Relaxed structures: Fm-3m ScAs(100) on Pnma BaCu2Se2(100)

9 cells of ScAs(100) on 3 of BaCu2Se2(100), with [011] along [011]; the film is strained by +3.1% and −3.0% in the plane and +0.2% along its normal. The learned potential PET-MAD placed the film on the substrate, for up to three pairs of terminations. DFT then relaxed up to 6 Å on each side of the interface, with the rest of the substrate held and the rest of the film rigid, and the same atoms of each slab alone.

The interface (45 As, 30 Ba, 60 Cu, 45 Sc and 60 Se atoms), relaxed in r2SCAN+rVV10:
240
Lattice="4.1754 10.7516 0 -12.5261 0 0 0 0 50.4" pbc="T T F"
Se -9.396 4.969 7.246
Se -5.22 4.969 7.246
Se -1.045 4.969 7.246
Ba -7.31 7.089 8.079
Ba -3.134 7.089 8.079
Ba 1.041 7.089 8.079
Ba -9.395 2.05 8.357
Ba -5.22 2.05 8.357
Ba -1.044 2.05 8.357
Se -7.307 10.358 8.811
Se -3.131 10.358 8.811
Se 1.044 10.358 8.811
Cu -9.406 4.954 9.675
Cu -5.231 4.954 9.675
Cu -1.056 4.954 9.675
Cu -5.22 9.573 9.877
Cu -1.044 9.573 9.877
Cu 3.131 9.573 9.877
Se -7.307 3.571 10.378
Se -3.132 3.571 10.378
Se 1.044 3.571 10.378
Se -9.395 7.217 10.699
Se -5.219 7.217 10.699
Se -1.044 7.217 10.699
Cu -11.483 1.117 10.963
Cu -7.307 1.117 10.963
Cu -3.132 1.117 10.963
Cu -7.312 5.888 11.272
Cu -3.137 5.888 11.272
Cu 1.039 5.888 11.272
Se -9.396 0.394 11.977
Se -5.221 0.394 11.977
Se -1.045 0.394 11.977
Ba -7.307 8.845 12.788
Ba -3.132 8.845 12.788
Ba 1.044 8.845 12.788
Ba -9.395 3.469 12.951
Ba -5.219 3.469 12.951
Ba -1.044 3.469 12.951
Se -7.307 5.796 13.733
Se -3.131 5.796 13.733
Se 1.044 5.796 13.733
Cu -9.395 0.466 14.508
Cu -5.219 0.466 14.508
Cu -1.044 0.466 14.508
Cu -9.395 6.573 14.724
Cu -5.219 6.573 14.724
Cu -1.044 6.573 14.724
Se -11.482 1.822 15.041
Se -7.307 1.822 15.041
Se -3.131 1.822 15.041
Se -5.219 8.93 15.453
Se -1.044 8.93 15.453
Se 3.131 8.93 15.453
Cu -7.307 4.179 15.77
Cu -3.131 4.179 15.77
Cu 1.044 4.179 15.77
Cu -7.307 10.286 15.986
Cu -3.131 10.286 15.986
Cu 1.044 10.286 15.986
Se -9.395 4.955 16.761
Se -5.219 4.955 16.761
Se -1.044 4.955 16.761
Ba -7.307 7.282 17.543
Ba -3.131 7.282 17.543
Ba 1.044 7.282 17.543
Ba -9.395 1.906 17.706
Ba -5.219 1.906 17.706
Ba -1.044 1.906 17.706
Se -7.307 10.331 18.488
Se -3.131 10.331 18.488
Se 1.044 10.331 18.488
Cu -9.395 4.91 19.263
Cu -5.219 4.91 19.263
Cu -1.044 4.91 19.263
Cu -5.219 9.554 19.479
Cu -1.044 9.554 19.479
Cu 3.131 9.554 19.479
Se -7.307 3.554 19.796
Se -3.131 3.554 19.796
Se 1.044 3.554 19.796
Se -9.395 7.198 20.208
Se -5.219 7.198 20.208
Se -1.044 7.198 20.208
Cu -11.482 1.197 20.526
Cu -7.307 1.197 20.526
Cu -3.131 1.197 20.526
Cu -7.307 5.842 20.742
Cu -3.131 5.842 20.742
Cu 1.044 5.842 20.742
Se -9.395 0.42 21.516
Se -5.219 0.42 21.516
Se -1.044 0.42 21.516
Ba -7.307 8.845 22.298
Ba -3.132 8.845 22.298
Ba 1.044 8.845 22.298
Ba -9.395 3.469 22.462
Ba -5.219 3.469 22.462
Ba -1.044 3.469 22.462
Se -7.307 5.796 23.244
Se -3.131 5.796 23.244
Se 1.044 5.796 23.244
Cu -9.395 0.466 24.018
Cu -5.219 0.466 24.018
Cu -1.044 0.466 24.018
Cu -9.395 6.573 24.234
Cu -5.219 6.573 24.234
Cu -1.044 6.573 24.234
Se -11.482 1.822 24.552
Se -7.307 1.822 24.552
Se -3.131 1.822 24.552
Se -5.219 8.93 24.964
Se -1.044 8.93 24.964
Se 3.131 8.93 24.964
Cu -7.315 10.232 25.118
Cu -3.123 10.246 25.182
Cu -7.254 4.13 25.288
Cu -3.125 4.126 25.327
Cu 1.02 4.173 25.309
Cu 1.037 10.315 25.477
Se -9.34 4.881 26.173
Se -5.21 4.927 26.179
Se -1.066 4.941 26.264
Ba 1.088 7.233 26.919
Ba -7.292 7.279 26.981
Ba -3.177 7.269 26.993
Ba -9.485 1.796 27.341
Ba -5.205 1.871 27.33
Ba -1.013 1.878 27.289
Se 1.053 10.292 28.006
Cu -9.193 4.847 28.642
Se -3.763 10.089 28.709
Se 1.148 3.914 29.113
Cu -1.276 4.943 29.088
Se -7.568 10.712 29.139
Se -7.245 3.299 29.301
Se -0.979 7.363 29.287
Se -2.951 3.256 29.353
Se -5.358 6.779 29.443
Se -9.337 7.232 29.436
Cu 2.765 9.825 29.706
Cu -5.79 9.251 29.946
Cu -5.052 4.306 30.022
Cu -7.419 5.694 30.126
Cu 1.022 6.131 30.084
Cu -3.127 6.194 30.194
Cu 0.249 10.426 30.226
Cu -2.163 9.261 30.311
Cu -7.665 1.065 30.356
Cu -11.303 1.988 30.431
As -5.646 0.428 31.792
As -9.434 1.579 32.028
As 2.079 9.964 32.025
Sc -3.056 1.76 32.056
Sc -6.822 2.941 32.137
Sc -9.229 7.55 32.131
Sc -12.061 0.252 32.21
As -0.533 2.744 32.158
Sc -10.577 3.998 32.201
Sc -5.452 6.424 32.22
As -2.903 7.568 32.202
As -6.632 8.757 32.201
As -4.325 4.055 32.301
Sc -1.663 5.139 32.32
As -8.056 5.222 32.334
Sc -0.376 8.681 32.326
Sc -4.16 9.922 32.31
As 0.8 6.349 32.384
As -11.968 0.383 34.924
Sc -5.669 0.417 34.922
Sc -9.4 1.6 34.89
As -3.146 1.599 34.854
As -6.858 2.769 34.891
Sc -0.569 2.762 34.925
As -10.546 3.968 34.932
As -9.168 7.594 34.929
Sc -6.631 8.755 34.942
As -4.038 9.973 34.937
Sc 2.189 9.966 34.91
Sc -4.32 3.984 34.964
Sc -8.001 5.198 34.975
As -1.743 5.163 34.962
As -5.456 6.39 34.966
Sc 0.836 6.366 35.005
Sc -2.921 7.552 34.963
As -0.356 8.776 34.957
Sc -11.95 0.4 37.666
As -5.687 0.4 37.666
As -9.399 1.595 37.666
Sc -3.136 1.595 37.666
Sc -6.847 2.789 37.666
As -0.584 2.789 37.666
Sc -10.559 3.984 37.666
As -4.295 3.984 37.666
As -8.007 5.179 37.666
Sc -1.744 5.179 37.666
Sc -5.455 6.373 37.666
As 0.808 6.373 37.666
Sc -9.167 7.568 37.666
As -2.904 7.568 37.666
As -6.615 8.762 37.666
Sc -0.352 8.762 37.666
Sc -4.064 9.957 37.666
As 2.2 9.957 37.666
As -11.954 0.401 40.381
Sc -5.686 0.403 40.405
Sc -9.398 1.598 40.405
As -3.14 1.596 40.381
As -6.851 2.791 40.381
Sc -0.583 2.793 40.405
As -10.562 3.985 40.381
Sc -4.294 3.987 40.405
Sc -8.006 5.182 40.405
As -1.748 5.18 40.381
As -5.459 6.374 40.381
Sc 0.809 6.376 40.405
As -9.171 7.569 40.381
Sc -2.903 7.571 40.405
Sc -6.614 8.766 40.405
As -0.356 8.764 40.381
As -4.067 9.958 40.381
Sc 2.201 9.96 40.405
Sc -11.955 0.405 43.019
Sc -3.14 1.6 43.019
Sc -6.852 2.794 43.019
Sc -10.563 3.989 43.019
Sc -1.748 5.184 43.019
Sc -5.46 6.378 43.019
Sc -9.171 7.573 43.019
Sc -0.357 8.768 43.019
Sc -4.068 9.962 43.019
As -5.689 0.403 43.202
As -9.4 1.598 43.202
As -0.585 2.793 43.202
As -4.297 3.987 43.202
As -8.008 5.182 43.202
As 0.806 6.376 43.202
As -2.905 7.571 43.202
As -6.616 8.766 43.202
As 2.198 9.96 43.202

The strained slab of Fm-3m ScAs(100) alone (45 As and 45 Sc atoms), relaxed in r2SCAN+rVV10:
90
Lattice="4.1754 10.7516 0 -12.5261 0 0 0 0 25.6" pbc="T T F"
As -5.687 0.409 7.263
As -9.4 1.603 7.263
As -0.585 2.798 7.264
As -4.296 3.994 7.265
As -8.007 5.187 7.264
As 0.807 6.383 7.263
As -2.904 7.577 7.263
As -6.615 8.771 7.263
As 2.199 9.968 7.264
Sc -11.954 0.412 7.447
Sc -3.142 1.607 7.447
Sc -6.853 2.801 7.448
Sc -10.563 3.997 7.447
Sc -1.746 5.19 7.448
Sc -5.458 6.385 7.447
Sc -9.168 7.582 7.447
Sc -0.359 8.772 7.448
Sc -4.069 9.968 7.447
As -11.953 0.408 10.085
Sc -5.688 0.409 10.058
Sc -9.4 1.601 10.059
As -3.138 1.602 10.085
As -6.85 2.797 10.085
Sc -0.585 2.796 10.058
As -10.561 3.992 10.085
Sc -4.295 3.993 10.057
Sc -8.009 5.187 10.058
As -1.746 5.186 10.085
As -5.457 6.381 10.085
Sc 0.809 6.381 10.059
As -9.168 7.576 10.085
Sc -2.905 7.575 10.059
Sc -6.616 8.769 10.06
As -0.354 8.77 10.085
As -4.066 9.965 10.085
Sc 2.2 9.966 10.056
Sc -11.948 0.407 12.8
As -5.685 0.407 12.8
As -9.397 1.601 12.8
Sc -3.134 1.601 12.8
Sc -6.845 2.796 12.8
As -0.582 2.796 12.8
Sc -10.556 3.991 12.8
As -4.293 3.991 12.8
As -8.005 5.185 12.8
Sc -1.742 5.185 12.8
Sc -5.453 6.38 12.8
As 0.81 6.38 12.8
Sc -9.165 7.574 12.8
As -2.902 7.574 12.8
As -6.613 8.769 12.8
Sc -0.35 8.769 12.8
Sc -4.061 9.964 12.8
As 2.201 9.964 12.8
As -11.952 0.408 15.516
Sc -5.684 0.41 15.54
Sc -9.396 1.604 15.54
As -3.138 1.602 15.516
As -6.849 2.797 15.516
Sc -0.581 2.799 15.54
As -10.56 3.992 15.516
Sc -4.292 3.994 15.54
Sc -8.004 5.188 15.54
As -1.746 5.186 15.516
As -5.457 6.381 15.516
Sc 0.811 6.383 15.54
As -9.169 7.575 15.516
Sc -2.9 7.577 15.54
Sc -6.612 8.772 15.54
As -0.354 8.77 15.516
As -4.066 9.965 15.516
Sc 2.203 9.967 15.54
Sc -11.953 0.412 18.154
Sc -3.138 1.606 18.154
Sc -6.85 2.801 18.154
Sc -10.561 3.996 18.154
Sc -1.746 5.19 18.154
Sc -5.458 6.385 18.154
Sc -9.169 7.579 18.154
Sc -0.355 8.774 18.154
Sc -4.066 9.969 18.154
As -5.687 0.41 18.337
As -9.398 1.604 18.337
As -0.583 2.799 18.337
As -4.295 3.994 18.337
As -8.006 5.188 18.337
As 0.808 6.383 18.337
As -2.903 7.578 18.337
As -6.614 8.772 18.337
As 2.2 9.967 18.337

The interface (45 As, 30 Ba, 60 Cu, 45 Sc and 60 Se atoms), relaxed in r2SCAN+rVV10:
240
Lattice="4.1754 10.7516 0 -12.5261 0 0 0 0 50.4" pbc="T T F"
Ba -9.398 3.75 7.068
Ba -5.223 3.75 7.068
Ba -1.047 3.75 7.068
Se -7.309 5.989 7.363
Se -3.133 5.989 7.363
Se 1.042 5.989 7.363
Cu -9.398 7.029 7.858
Cu -5.223 7.029 7.858
Cu -1.047 7.029 7.858
Cu -9.392 0.567 8.559
Cu -5.216 0.567 8.559
Cu -1.041 0.567 8.559
Se -11.483 1.842 8.613
Se -7.307 1.842 8.613
Se -3.132 1.842 8.613
Se -5.22 9.015 9.118
Se -1.045 9.015 9.118
Se 3.13 9.015 9.118
Cu -7.31 4.359 9.399
Cu -3.134 4.359 9.399
Cu 1.041 4.359 9.399
Cu -7.306 10.213 9.683
Cu -3.131 10.213 9.683
Cu 1.045 10.213 9.683
Se -9.396 4.92 10.47
Se -5.221 4.92 10.47
Se -1.046 4.92 10.47
Ba -7.309 7.297 11.139
Ba -3.134 7.297 11.139
Ba 1.041 7.297 11.139
Ba -9.395 1.909 11.508
Ba -5.22 1.909 11.508
Ba -1.044 1.909 11.508
Se -7.307 10.331 12.172
Se -3.131 10.331 12.172
Se 1.044 10.331 12.172
Cu -9.395 4.91 12.947
Cu -5.219 4.91 12.947
Cu -1.044 4.91 12.947
Cu -5.219 9.554 13.163
Cu -1.044 9.554 13.163
Cu 3.131 9.554 13.163
Se -7.307 3.554 13.48
Se -3.131 3.554 13.48
Se 1.044 3.554 13.48
Se -9.395 7.198 13.892
Se -5.219 7.198 13.892
Se -1.044 7.198 13.892
Cu -11.482 1.197 14.21
Cu -7.307 1.197 14.21
Cu -3.131 1.197 14.21
Cu -7.307 5.842 14.426
Cu -3.131 5.842 14.426
Cu 1.044 5.842 14.426
Se -9.395 0.42 15.2
Se -5.219 0.42 15.2
Se -1.044 0.42 15.2
Ba -7.307 8.845 15.982
Ba -3.132 8.845 15.982
Ba 1.044 8.845 15.982
Ba -9.395 3.469 16.146
Ba -5.219 3.469 16.146
Ba -1.044 3.469 16.146
Se -7.307 5.796 16.928
Se -3.131 5.796 16.928
Se 1.044 5.796 16.928
Cu -9.395 0.466 17.702
Cu -5.219 0.466 17.702
Cu -1.044 0.466 17.702
Cu -9.395 6.573 17.918
Cu -5.219 6.573 17.918
Cu -1.044 6.573 17.918
Se -11.482 1.822 18.236
Se -7.307 1.822 18.236
Se -3.131 1.822 18.236
Se -5.219 8.93 18.648
Se -1.044 8.93 18.648
Se 3.131 8.93 18.648
Cu -7.307 4.179 18.965
Cu -3.131 4.179 18.965
Cu 1.044 4.179 18.965
Cu -7.307 10.286 19.181
Cu -3.131 10.286 19.181
Cu 1.044 10.286 19.181
Se -9.395 4.955 19.956
Se -5.219 4.955 19.956
Se -1.044 4.955 19.956
Ba -7.307 7.282 20.738
Ba -3.131 7.282 20.738
Ba 1.044 7.282 20.738
Ba -9.395 1.906 20.901
Ba -5.219 1.906 20.901
Ba -1.044 1.906 20.901
Se -7.307 10.331 21.683
Se -3.131 10.331 21.683
Se 1.044 10.331 21.683
Cu -9.395 4.91 22.458
Cu -5.219 4.91 22.458
Cu -1.044 4.91 22.458
Cu -5.219 9.554 22.674
Cu -1.044 9.554 22.674
Cu 3.131 9.554 22.674
Se -7.307 3.554 22.991
Se -3.131 3.554 22.991
Se 1.044 3.554 22.991
Se -9.395 7.198 23.403
Se -5.219 7.198 23.403
Se -1.044 7.198 23.403
Cu -11.482 1.197 23.72
Cu -7.307 1.197 23.72
Cu -3.131 1.197 23.72
Cu -7.307 5.842 23.936
Cu -3.131 5.842 23.936
Cu 1.044 5.842 23.936
Se -9.402 0.423 24.682
Se -5.21 0.433 24.713
Se -1.048 0.436 24.713
Ba -7.315 8.897 25.313
Ba -3.122 8.899 25.325
Ba 1.037 8.895 25.341
Ba -9.411 3.339 25.922
Ba -1.042 3.354 25.948
Ba -5.212 3.329 25.981
Se -7.311 5.718 26.349
Se 1.037 5.756 26.33
Se -3.137 5.743 26.357
Cu -9.387 6.725 26.836
Cu -5.232 6.726 26.804
Cu -1.059 6.699 26.969
Cu -9.433 0.357 27.235
Cu -5.173 0.37 27.306
Cu -1.042 0.393 27.289
Se -7.336 1.486 27.801
Se -11.492 1.549 27.952
Se -3.089 1.554 28.014
Se -5.241 8.721 28.113
Se 3.159 8.729 28.145
Se -1.052 8.748 28.215
Cu -7.307 9.987 28.3
Cu -3.151 9.955 28.292
Cu 1.063 9.987 28.351
Ba 1.099 6.606 29.403
Se -5.388 3.901 29.524
Se -9.44 4.134 29.488
Se -1.029 4.377 29.468
Ba -7.271 6.436 29.475
Ba -3.212 6.542 29.48
Cu -7.597 2.613 29.958
Cu 0.955 3.022 29.958
Cu -3.125 3.117 29.968
As -8.184 1.506 32.086
Sc -5.639 2.812 32.138
As -4.516 0.339 32.216
Sc -9.411 3.909 32.183
As -5.442 8.62 32.163
As 3.371 9.875 32.244
As 0.586 2.624 32.299
As -3.131 3.915 32.333
Sc -0.64 4.994 32.32
As -1.703 7.479 32.26
Sc -10.764 0.274 32.376
Sc -1.988 1.478 32.41
As 1.985 6.358 32.395
Sc -2.836 9.889 32.42
As -6.887 5.186 32.464
Sc 0.828 8.755 32.569
Sc -4.373 6.271 32.674
Sc -8.031 7.539 32.683
Sc -8.189 1.562 35.008
As -5.683 2.723 35.034
Sc 0.619 2.727 35.048
As -9.398 3.902 35.047
As -10.746 0.33 35.051
Sc -4.521 0.362 35.058
As -1.961 1.524 35.081
Sc -3.134 3.882 35.111
Sc -6.882 5.07 35.129
As -0.576 5.093 35.069
Sc 1.949 6.272 35.115
Sc -1.716 7.486 35.083
Sc -5.426 8.712 35.104
As -2.89 9.893 35.068
Sc 3.385 9.913 35.105
As -4.275 6.302 35.192
As -8 7.516 35.209
As 0.816 8.706 35.151
Sc -10.774 0.333 37.827
As -4.511 0.333 37.827
As -8.223 1.527 37.827
Sc -1.959 1.527 37.827
Sc -5.671 2.722 37.827
As 0.592 2.722 37.827
Sc -9.382 3.917 37.827
As -3.119 3.917 37.827
As -6.831 5.111 37.827
Sc -0.568 5.111 37.827
Sc -4.279 6.306 37.827
As 1.984 6.306 37.827
Sc -7.991 7.5 37.827
As -1.728 7.5 37.827
As -5.439 8.695 37.827
Sc 0.824 8.695 37.827
Sc -2.887 9.89 37.827
As 3.376 9.89 37.827
As -10.778 0.334 40.542
As -1.963 1.528 40.542
As -5.675 2.723 40.542
As -9.386 3.918 40.542
As -0.572 5.112 40.542
As -4.283 6.307 40.542
As -7.995 7.502 40.542
As 0.82 8.696 40.542
As -2.891 9.891 40.542
Sc -4.51 0.336 40.567
Sc -8.221 1.53 40.567
Sc 0.593 2.725 40.567
Sc -3.118 3.92 40.567
Sc -6.83 5.114 40.567
Sc 1.985 6.309 40.567
Sc -1.726 7.504 40.567
Sc -5.438 8.698 40.567
Sc 3.377 9.893 40.567
Sc -10.779 0.338 43.18
Sc -1.964 1.532 43.18
Sc -5.675 2.727 43.18
Sc -9.387 3.922 43.18
Sc -0.572 5.116 43.18
Sc -4.284 6.311 43.18
Sc -7.995 7.505 43.18
Sc 0.82 8.7 43.18
Sc -2.892 9.895 43.18
As -4.513 0.336 43.364
As -8.224 1.53 43.364
As 0.591 2.725 43.364
As -3.121 3.92 43.364
As -6.832 5.114 43.364
As 1.983 6.309 43.364
As -1.729 7.504 43.364
As -5.44 8.698 43.364
As 3.374 9.893 43.364

The interface (45 As, 30 Ba, 60 Cu, 45 Sc and 60 Se atoms), relaxed in r2SCAN+rVV10:
240
Lattice="4.1754 10.7516 0 -12.5261 0 0 0 0 50.4" pbc="T T F"
Cu -9.395 0.571 7.123
Cu -5.22 0.571 7.123
Cu -1.045 0.571 7.123
Se -11.483 1.733 7.217
Se -7.308 1.733 7.217
Se -3.132 1.733 7.217
Cu -9.4 6.702 7.503
Cu -5.224 6.702 7.503
Cu -1.049 6.702 7.503
Se -5.22 8.948 7.685
Se -1.045 8.948 7.685
Se 3.131 8.948 7.685
Cu -7.307 3.889 8.185
Cu -3.132 3.889 8.185
Cu 1.043 3.889 8.185
Cu -7.308 10.225 8.274
Cu -3.133 10.225 8.274
Cu 1.043 10.225 8.274
Se -9.395 4.876 8.855
Se -5.219 4.876 8.855
Se -1.044 4.876 8.855
Ba -7.31 7.314 9.887
Ba -3.135 7.314 9.887
Ba 1.04 7.314 9.887
Ba -9.395 1.835 10.015
Ba -5.22 1.835 10.015
Ba -1.044 1.835 10.015
Se -7.307 10.33 10.795
Se -3.132 10.33 10.795
Se 1.044 10.33 10.795
Cu -9.398 4.884 11.534
Cu -5.222 4.884 11.534
Cu -1.047 4.884 11.534
Cu -5.219 9.554 11.739
Cu -1.044 9.554 11.739
Cu 3.131 9.554 11.739
Se -7.307 3.554 12.056
Se -3.131 3.554 12.056
Se 1.044 3.554 12.056
Se -9.395 7.198 12.468
Se -5.219 7.198 12.468
Se -1.044 7.198 12.468
Cu -11.482 1.197 12.786
Cu -7.307 1.197 12.786
Cu -3.131 1.197 12.786
Cu -7.307 5.842 13.002
Cu -3.131 5.842 13.002
Cu 1.044 5.842 13.002
Se -9.395 0.42 13.776
Se -5.219 0.42 13.776
Se -1.044 0.42 13.776
Ba -7.307 8.845 14.558
Ba -3.132 8.845 14.558
Ba 1.044 8.845 14.558
Ba -9.395 3.469 14.722
Ba -5.219 3.469 14.722
Ba -1.044 3.469 14.722
Se -7.307 5.796 15.504
Se -3.131 5.796 15.504
Se 1.044 5.796 15.504
Cu -9.395 0.466 16.278
Cu -5.219 0.466 16.278
Cu -1.044 0.466 16.278
Cu -9.395 6.573 16.494
Cu -5.219 6.573 16.494
Cu -1.044 6.573 16.494
Se -11.482 1.822 16.812
Se -7.307 1.822 16.812
Se -3.131 1.822 16.812
Se -5.219 8.93 17.224
Se -1.044 8.93 17.224
Se 3.131 8.93 17.224
Cu -7.307 4.179 17.541
Cu -3.131 4.179 17.541
Cu 1.044 4.179 17.541
Cu -7.307 10.286 17.757
Cu -3.131 10.286 17.757
Cu 1.044 10.286 17.757
Se -9.395 4.955 18.532
Se -5.219 4.955 18.532
Se -1.044 4.955 18.532
Ba -7.307 7.282 19.314
Ba -3.131 7.282 19.314
Ba 1.044 7.282 19.314
Ba -9.395 1.906 19.477
Ba -5.219 1.906 19.477
Ba -1.044 1.906 19.477
Se -7.307 10.331 20.259
Se -3.131 10.331 20.259
Se 1.044 10.331 20.259
Cu -9.395 4.91 21.034
Cu -5.219 4.91 21.034
Cu -1.044 4.91 21.034
Cu -5.219 9.554 21.25
Cu -1.044 9.554 21.25
Cu 3.131 9.554 21.25
Se -7.307 3.554 21.567
Se -3.131 3.554 21.567
Se 1.044 3.554 21.567
Se -9.395 7.198 21.979
Se -5.219 7.198 21.979
Se -1.044 7.198 21.979
Cu -11.482 1.197 22.297
Cu -7.307 1.197 22.297
Cu -3.131 1.197 22.297
Cu -7.307 5.842 22.512
Cu -3.131 5.842 22.512
Cu 1.044 5.842 22.512
Se -9.395 0.42 23.287
Se -5.219 0.42 23.287
Se -1.044 0.42 23.287
Ba -7.307 8.845 24.069
Ba -3.132 8.845 24.069
Ba 1.044 8.845 24.069
Ba -9.397 3.491 24.237
Ba -5.214 3.494 24.238
Ba -1.041 3.483 24.234
Se -7.296 5.812 25.018
Se -3.125 5.801 24.998
Se 1.037 5.798 25.013
Cu -9.418 0.478 25.784
Cu -5.228 0.482 25.772
Cu -1.059 0.483 25.785
Cu -9.4 6.479 26.077
Cu -5.189 6.526 26.076
Cu -1.054 6.457 26.127
Se -11.495 1.867 26.322
Se -7.32 1.908 26.266
Se -3.12 1.892 26.293
Se -5.197 8.94 26.704
Se -1.064 8.915 26.677
Se 3.114 8.912 26.655
Cu -7.282 4.243 27.116
Cu 1.041 4.242 27.134
Cu -3.081 4.264 27.127
Cu 1.012 10.32 27.136
Cu -7.36 10.306 27.225
Cu -3.123 10.381 27.192
Se -5.175 5.041 28.142
Se -9.382 5.021 28.161
Se -1.022 5.023 28.195
Ba -7.273 7.33 28.75
Ba 1.097 7.391 28.828
Ba -9.428 1.925 28.939
Ba -5.217 1.944 28.898
Ba -3.063 7.412 28.896
Ba -1.053 1.832 29
Se 0.945 10.413 29.556
Se -3.164 10.545 29.622
Se -7.364 10.338 29.655
As -8.311 3.096 32.096
As 0.503 4.287 32.114
As -6.919 6.779 32.108
As 1.915 7.866 32.134
Sc -7.174 0.64 32.228
As -4.601 2.005 32.19
As -3.225 5.577 32.156
Sc -8.028 9.251 32.222
Sc 0.752 10.311 32.164
As -0.927 0.859 32.326
Sc -9.473 5.483 32.342
As -1.793 8.986 32.263
Sc -5.766 4.381 32.37
As -5.496 10.32 32.417
Sc -10.891 1.912 32.499
Sc -2.082 3.206 32.505
Sc -0.645 6.663 32.477
Sc -4.37 7.95 32.53
As -7.127 0.748 35.005
Sc -0.925 0.741 35.029
Sc -4.632 1.928 34.989
Sc -8.297 3.123 34.987
As -5.776 4.348 35.014
Sc 0.513 4.333 35.032
As -9.463 5.521 35
Sc -3.219 5.54 35.038
Sc -6.942 6.744 34.996
Sc 1.917 7.934 34.971
As -8.099 9.121 34.991
Sc -1.78 9.125 35.011
As 0.731 10.305 34.984
As -10.858 1.958 35.085
As -2.063 3.161 35.085
As -0.641 6.71 35.072
As -4.381 7.913 35.099
Sc -5.528 10.316 35.076
Sc -7.152 0.753 37.758
As -0.889 0.753 37.758
Sc -10.864 1.948 37.758
As -4.601 1.948 37.758
As -8.312 3.143 37.758
Sc -2.049 3.143 37.758
Sc -5.761 4.337 37.758
As 0.503 4.337 37.758
Sc -9.472 5.532 37.758
As -3.209 5.532 37.758
As -6.92 6.726 37.758
Sc -0.657 6.726 37.758
Sc -4.369 7.921 37.758
As 1.894 7.921 37.758
Sc -8.08 9.116 37.758
As -1.817 9.116 37.758
As -5.528 10.31 37.758
Sc 0.735 10.31 37.758
As -7.156 0.754 40.473
Sc -0.888 0.756 40.498
As -10.868 1.949 40.473
Sc -4.599 1.951 40.498
Sc -8.311 3.146 40.498
As -2.053 3.144 40.473
As -5.764 4.338 40.473
Sc 0.504 4.34 40.498
As -9.476 5.533 40.473
Sc -3.208 5.535 40.498
Sc -6.919 6.73 40.498
As -0.661 6.728 40.473
As -4.373 7.922 40.473
Sc 1.896 7.924 40.498
As -8.084 9.117 40.473
Sc -1.816 9.119 40.498
Sc -5.527 10.313 40.498
As 0.731 10.312 40.473
Sc -7.157 0.758 43.111
Sc -10.868 1.953 43.111
Sc -2.054 3.148 43.111
Sc -5.765 4.342 43.111
Sc -9.476 5.537 43.111
Sc -0.662 6.731 43.111
Sc -4.373 7.926 43.111
Sc -8.085 9.121 43.111
Sc 0.73 10.315 43.111
As -0.891 0.756 43.295
As -4.602 1.951 43.295
As -8.313 3.146 43.295
As 0.501 4.34 43.295
As -3.21 5.535 43.295
As -6.922 6.73 43.295
As 1.893 7.924 43.295
As -1.818 9.119 43.295
As -5.53 10.313 43.295
